Relaxed crystal structures

MgAlCrS4 (Imma), relaxed in HSE06:
{"group": "Imma", "cell": {"a": 7.159, "b": 7.217, "c": 10.164}, "sites": [["Mg", "4e", 0, 0.25, 0.6266], ["Al", "4c", 0.25, 0.25, 0.25], ["Cr", "4a", 0, 0, 0], ["S", "8h", 0, 0.0251, 0.2379], ["S", "8i", 0.2257, 0.25, 0.0132]]}

Mg4PtAl3Cr4S16 (P2/m), relaxed in HSE06:
{"group": "P2/m", "cell": {"a": 7.228, "b": 7.228, "c": 10.091, "beta": 90.47}, "sites": [["Mg", "2m", 0.2493, 0, 0.3736], ["Mg", "2n", 0.2482, 0.5, 0.1244], ["Pt", "1a", 0, 0, 0], ["Al", "1d", 0.5, 0, 0], ["Al", "1f", 0, 0.5, 0.5], ["Al", "1h", 0.5, 0.5, 0.5], ["Cr", "4o", 0.2536, 0.251, 0.7503], ["S", "2m", 0.0302, 0, 0.7671], ["S", "2m", 0.4756, 0, 0.7608], ["S", "2n", 0.0281, 0.5, 0.739], ["S", "2n", 0.4772, 0.5, 0.7354], ["S", "4o", 0.2483, 0.2752, 0.5103], ["S", "4o", 0.2582, 0.226, 0.9871]]}

Mg4CdAl3Cr4S16 (P2/m), relaxed in HSE06:
{"group": "P2/m", "cell": {"a": 7.232, "b": 7.225, "c": 10.288, "beta": 91}, "sites": [["Mg", "2m", 0.2484, 0, 0.3789], ["Mg", "2n", 0.2453, 0.5, 0.1268], ["Cd", "1a", 0, 0, 0], ["Al", "1d", 0.5, 0, 0], ["Al", "1f", 0, 0.5, 0.5], ["Al", "1h", 0.5, 0.5, 0.5], ["Cr", "4o", 0.2585, 0.2512, 0.7456], ["S", "2m", 0.0401, 0, 0.7444], ["S", "2m", 0.4833, 0, 0.7624], ["S", "2n", 0.0298, 0.5, 0.7356], ["S", "2n", 0.4824, 0.5, 0.7318], ["S", "4o", 0.251, 0.277, 0.5111], ["S", "4o", 0.2707, 0.2376, 0.9802]]}

BiMg4Al3Cr4S16 (P2/m), relaxed in HSE06:
{"group": "P2/m", "cell": {"a": 7.332, "b": 7.27, "c": 10.275, "beta": 91.17}, "sites": [["Bi", "1a", 0, 0, 0], ["Mg", "2m", 0.2508, 0, 0.3807], ["Mg", "2n", 0.2465, 0.5, 0.1291], ["Al", "1d", 0.5, 0, 0], ["Al", "1f", 0, 0.5, 0.5], ["Al", "1h", 0.5, 0.5, 0.5], ["Cr", "4o", 0.26, 0.2523, 0.7432], ["S", "2m", 0.0428, 0, 0.7343], ["S", "2m", 0.4819, 0, 0.7614], ["S", "2n", 0.032, 0.5, 0.7353], ["S", "2n", 0.4808, 0.5, 0.731], ["S", "4o", 0.2521, 0.2792, 0.5091], ["S", "4o", 0.2785, 0.2438, 0.9793]]}

BiMg4Al3Cr4S16 (P2/m), relaxed in r2SCAN:
{"group": "P2/m", "cell": {"a": 7.347, "b": 7.273, "c": 10.288, "beta": 91.15}, "sites": [["Bi", "1a", 0, 0, 0], ["Mg", "2m", 0.2512, 0, 0.3805], ["Mg", "2n", 0.2464, 0.5, 0.1295], ["Al", "1d", 0.5, 0, 0], ["Al", "1f", 0, 0.5, 0.5], ["Al", "1h", 0.5, 0.5, 0.5], ["Cr", "4o", 0.2598, 0.2522, 0.7433], ["S", "2m", 0.042, 0, 0.7337], ["S", "2m", 0.4822, 0, 0.7612], ["S", "2n", 0.0315, 0.5, 0.7356], ["S", "2n", 0.4811, 0.5, 0.7312], ["S", "4o", 0.2521, 0.2787, 0.509], ["S", "4o", 0.2787, 0.2444, 0.9797]]}

Mg4Al3Cr4AsS16 (P2/m), relaxed in r2SCAN:
{"group": "P2/m", "cell": {"a": 7.232, "b": 7.233, "c": 10.23, "beta": 90.48}, "sites": [["Mg", "2m", 0.2526, 0, 0.3733], ["Mg", "2n", 0.2485, 0.5, 0.1222], ["Al", "1a", 0, 0, 0], ["Al", "1d", 0.5, 0, 0], ["Al", "1f", 0, 0.5, 0.5], ["Cr", "4o", 0.2461, 0.2492, 0.7526], ["As", "1h", 0.5, 0.5, 0.5], ["S", "2m", 0.0216, 0, 0.7655], ["S", "2m", 0.4728, 0, 0.7637], ["S", "2n", 0.0217, 0.5, 0.7376], ["S", "2n", 0.4686, 0.5, 0.7486], ["S", "4o", 0.2375, 0.2669, 0.5157], ["S", "4o", 0.2493, 0.2242, 0.989]]}

LuMg4Al3Cr4S16 (P2/m), relaxed in r2SCAN:
{"group": "P2/m", "cell": {"a": 7.284, "b": 7.271, "c": 10.243, "beta": 90.37}, "sites": [["Lu", "1a", 0, 0, 0], ["Mg", "2m", 0.2517, 0, 0.3805], ["Mg", "2n", 0.2508, 0.5, 0.128], ["Al", "1d", 0.5, 0, 0], ["Al", "1f", 0, 0.5, 0.5], ["Al", "1h", 0.5, 0.5, 0.5], ["Cr", "4o", 0.2549, 0.2514, 0.7459], ["S", "2m", 0.0335, 0, 0.7426], ["S", "2m", 0.4786, 0, 0.7617], ["S", "2n", 0.0278, 0.5, 0.7362], ["S", "2n", 0.4774, 0.5, 0.733], ["S", "4o", 0.2515, 0.2777, 0.5102], ["S", "4o", 0.2686, 0.2384, 0.9835]]}

Mg4GaAl3Cr4S16 (P2/m), relaxed in r2SCAN:
{"group": "P2/m", "cell": {"a": 7.183, "b": 7.224, "c": 10.206, "beta": 90.15}, "sites": [["Mg", "2m", 0.2498, 0, 0.3771], ["Mg", "2n", 0.2493, 0.5, 0.1241], ["Ga", "1a", 0, 0, 0], ["Al", "1d", 0.5, 0, 0], ["Al", "1f", 0, 0.5, 0.5], ["Al", "1h", 0.5, 0.5, 0.5], ["Cr", "4o", 0.2515, 0.2502, 0.7492], ["S", "2m", 0.0267, 0, 0.7597], ["S", "2m", 0.4775, 0, 0.7626], ["S", "2n", 0.0247, 0.5, 0.7368], ["S", "2n", 0.4772, 0.5, 0.7361], ["S", "4o", 0.2502, 0.275, 0.5119], ["S", "4o", 0.2536, 0.2276, 0.9865]]}

Mg4ZnAl3Cr4S16 (P2/m), relaxed in HSE06:
{"group": "P2/m", "cell": {"a": 7.171, "b": 7.205, "c": 10.236, "beta": 90.56}, "sites": [["Mg", "2m", 0.2478, 0, 0.3773], ["Mg", "2n", 0.247, 0.5, 0.1246], ["Zn", "1a", 0, 0, 0], ["Al", "1d", 0.5, 0, 0], ["Al", "1f", 0, 0.5, 0.5], ["Al", "1h", 0.5, 0.5, 0.5], ["Cr", "4o", 0.2544, 0.2502, 0.7485], ["S", "2m", 0.0328, 0, 0.7564], ["S", "2m", 0.4807, 0, 0.7629], ["S", "2n", 0.0267, 0.5, 0.7364], ["S", "2n", 0.4801, 0.5, 0.7339], ["S", "4o", 0.2501, 0.2754, 0.5122], ["S", "4o", 0.2597, 0.2303, 0.9833]]}

Mg4ScAl3Cr4S16 (P2/m), relaxed in HSE06:
{"group": "P2/m", "cell": {"a": 7.232, "b": 7.251, "c": 10.205, "beta": 90.21}, "sites": [["Mg", "2m", 0.2517, 0, 0.3792], ["Mg", "2n", 0.2508, 0.5, 0.1265], ["Sc", "1a", 0, 0, 0], ["Al", "1d", 0.5, 0, 0], ["Al", "1f", 0, 0.5, 0.5], ["Al", "1h", 0.5, 0.5, 0.5], ["Cr", "4o", 0.2529, 0.2509, 0.7474], ["S", "2m", 0.0304, 0, 0.7496], ["S", "2m", 0.4768, 0, 0.7626], ["S", "2n", 0.0268, 0.5, 0.7362], ["S", "2n", 0.4762, 0.5, 0.7342], ["S", "4o", 0.251, 0.2772, 0.511], ["S", "4o", 0.2624, 0.2333, 0.9851]]}

Mg4PdAl3Cr4S16 (P2/m), relaxed in HSE06:
{"group": "P2/m", "cell": {"a": 7.224, "b": 7.231, "c": 10.084, "beta": 90.41}, "sites": [["Mg", "2m", 0.2494, 0, 0.3736], ["Mg", "2n", 0.2482, 0.5, 0.1244], ["Pd", "1a", 0, 0, 0], ["Al", "1d", 0.5, 0, 0], ["Al", "1f", 0, 0.5, 0.5], ["Al", "1h", 0.5, 0.5, 0.5], ["Cr", "4o", 0.2531, 0.2508, 0.7506], ["S", "2m", 0.0301, 0, 0.7669], ["S", "2m", 0.4753, 0, 0.7609], ["S", "2n", 0.028, 0.5, 0.739], ["S", "2n", 0.4768, 0.5, 0.7355], ["S", "4o", 0.2483, 0.2752, 0.5103], ["S", "4o", 0.259, 0.2266, 0.9872]]}

Mg4Al3Cr4SbS16 (P2/m), relaxed in HSE06:
{"group": "P2/m", "cell": {"a": 7.293, "b": 7.255, "c": 10.266, "beta": 91.04}, "sites": [["Mg", "2m", 0.2536, 0, 0.3716], ["Mg", "2n", 0.2491, 0.5, 0.1202], ["Al", "1a", 0, 0, 0], ["Al", "1d", 0.5, 0, 0], ["Al", "1f", 0, 0.5, 0.5], ["Cr", "4o", 0.2415, 0.2481, 0.7557], ["Sb", "1h", 0.5, 0.5, 0.5], ["S", "2m", 0.0196, 0, 0.7682], ["S", "2m", 0.4692, 0, 0.7646], ["S", "2n", 0.0187, 0.5, 0.7379], ["S", "2n", 0.46, 0.5, 0.7601], ["S", "4o", 0.2263, 0.2593, 0.5197], ["S", "4o", 0.2483, 0.2218, 0.9901]]}

Mg4InAl3Cr4S16 (P2/m), relaxed in HSE06:
{"group": "P2/m", "cell": {"a": 7.245, "b": 7.247, "c": 10.244, "beta": 90.57}, "sites": [["Mg", "2m", 0.2505, 0, 0.3793], ["Mg", "2n", 0.2484, 0.5, 0.1268], ["In", "1a", 0, 0, 0], ["Al", "1d", 0.5, 0, 0], ["Al", "1f", 0, 0.5, 0.5], ["Al", "1h", 0.5, 0.5, 0.5], ["Cr", "4o", 0.2558, 0.2512, 0.746], ["S", "2m", 0.0345, 0, 0.7471], ["S", "2m", 0.4795, 0, 0.7621], ["S", "2n", 0.0285, 0.5, 0.7359], ["S", "2n", 0.4788, 0.5, 0.7333], ["S", "4o", 0.2511, 0.2774, 0.5108], ["S", "4o", 0.2653, 0.2349, 0.9833]]}
